Relaxed point defects in MgHg2CdS4 (I-42m)

Each is one defect in a periodic cell, named by the atoms that it adds and removes. Nearby atoms may have rearranged, and its site needn't be the most stable one. Unless it was free, the lattice is the bulk crystal's, which may come from another functional.

One interstitial Co atom (Cd6CoHg12Mg6S24, charge +4, atomic moments summing to 2.7 μB), loosely relaxed in r2SCAN+rVV10:
49
Lattice="2.9196 -8.7588 -5.7753 2.9196 8.7588 -5.7753 8.7588 -2.9196 5.7753" pbc="T T T"
Hg 5.956 -2.864 -8.709
Hg 8.656 -0.02 -8.701
Hg 5.904 2.928 -8.54
S 4.341 1.535 -7.152
S 4.462 -4.205 -7.105
S 7.34 -1.48 -7.113
Mg 8.777 -2.916 -5.784
Mg 14.558 -2.883 -5.752
Cd 5.817 0.024 -5.799
Cd 11.699 -0.034 -5.766
Mg 2.961 2.926 -5.761
Cd 5.817 5.806 -5.794
Cd 5.83 -5.833 -5.716
Mg 2.917 -2.917 -5.72
S 4.298 -7.3 -4.384
S 7.432 -4.378 -4.377
S 10.252 -1.588 -4.38
S 4.276 -1.391 -4.367
S 7.249 1.588 -4.417
S 4.347 4.339 -4.396
S 13.211 -4.315 -4.346
Hg 8.738 -0.002 -3.336
Hg 5.691 -3.06 -3.196
Hg 11.758 -2.928 -2.821
Hg 5.799 2.958 -2.842
Hg 8.59 -5.714 -2.596
Hg 3.002 -0.21 -2.548
S 10.183 -10.335 -1.429
S 7.223 -7.359 -1.377
S 10.308 -4.422 -1.365
S 4.497 -4.334 -1.398
S 1.276 -1.499 -1.352
S 4.383 1.476 -1.382
S 7.239 4.455 -1.426
S 7.396 -1.252 -1.313
S 10.084 1.308 -1.336
Mg 5.828 -5.863 -0.047
Cd 8.722 -3.048 0.014
Co 8.749 0.038 0.012
Mg 5.766 0.07 0.033
Cd 8.771 3.115 -0.006
S 4.334 -1.372 1.323
S 10.069 -1.279 1.341
S 10.294 -7.328 1.4
S 7.153 -4.427 1.392
S 7.43 1.342 1.352
Hg 8.873 -5.714 2.612
Hg 5.692 -2.857 2.797
Hg 8.79 0.057 3.399
